Relaxed structures: Fm-3m Ir(111) on Pm-3m YMg(111)

4 cells of Ir(111) on 1 of YMg(111), with [1-10] along [10-1]; the film is strained by −0.8% and −0.8% in the plane and +0.6% along its normal. The learned potential PET-MAD placed the film on the substrate, for up to three pairs of terminations. DFT then relaxed up to 6 Å on each side of the interface, with the rest of the substrate held and the rest of the film rigid, and the same atoms of each slab alone.

The strained slab of Fm-3m Ir(111) alone (Ir24), relaxed in r2SCAN+rVV10:
24
Lattice="5.3775 0 0 -2.6887 4.657 0 0 0 25.6" pbc="T T F"
Ir 1.308 0.801 7.296
Ir 3.997 0.801 7.296
Ir -0.036 3.13 7.296
Ir 2.653 3.13 7.296
Ir 2.671 0.013 9.474
Ir 5.36 0.013 9.474
Ir 1.327 2.342 9.474
Ir 4.016 2.342 9.474
Ir -0.011 1.563 11.686
Ir 2.677 1.563 11.686
Ir -1.356 3.892 11.686
Ir 1.333 3.892 11.686
Ir 1.323 0.793 13.919
Ir 4.012 0.793 13.919
Ir -0.021 3.121 13.919
Ir 2.667 3.121 13.919
Ir 2.67 0.015 16.128
Ir 5.359 0.015 16.128
Ir 1.326 2.344 16.128
Ir 4.014 2.344 16.128
Ir -0.018 1.568 18.304
Ir 2.671 1.568 18.304
Ir -1.362 3.896 18.304
Ir 1.327 3.896 18.304

The interface (Ir24Mg6Y6), relaxed in r2SCAN+rVV10:
36
Lattice="5.3775 0 0 -2.6887 4.657 0 0 0 38.4" pbc="T T F"
Y 2.685 4.651 6.917
Mg -0.001 3.101 7.89
Y 2.688 1.547 8.916
Mg 2.688 4.655 10.079
Y -0.004 3.103 11.168
Mg 2.689 1.552 12.245
Y 0 0 13.342
Mg -0.005 3.108 14.493
Y 2.69 1.552 15.319
Mg -2.678 4.652 16.951
Y 0.009 3.1 18.109
Mg 2.7 1.547 18.383
Ir -2.669 4.646 19.865
Ir -1.316 2.314 20.496
Ir 1.351 2.325 20.484
Ir 0.027 4.64 20.496
Ir 1.337 0.762 22.653
Ir 4.054 0.765 22.675
Ir 0.007 3.102 22.705
Ir 2.698 3.119 22.653
Ir 0.007 1.547 24.896
Ir 2.693 1.551 24.87
Ir -1.337 3.877 24.89
Ir 1.353 3.878 24.896
Ir -1.342 2.327 27.113
Ir 1.347 2.327 27.113
Ir -2.686 4.655 27.113
Ir 0.003 4.655 27.113
Ir 1.35 0.776 29.322
Ir 4.038 0.776 29.322
Ir 0.005 3.105 29.322
Ir 2.694 3.105 29.322
Ir 0.006 1.554 31.498
Ir 2.695 1.554 31.498
Ir -1.339 3.882 31.498
Ir 1.35 3.882 31.498
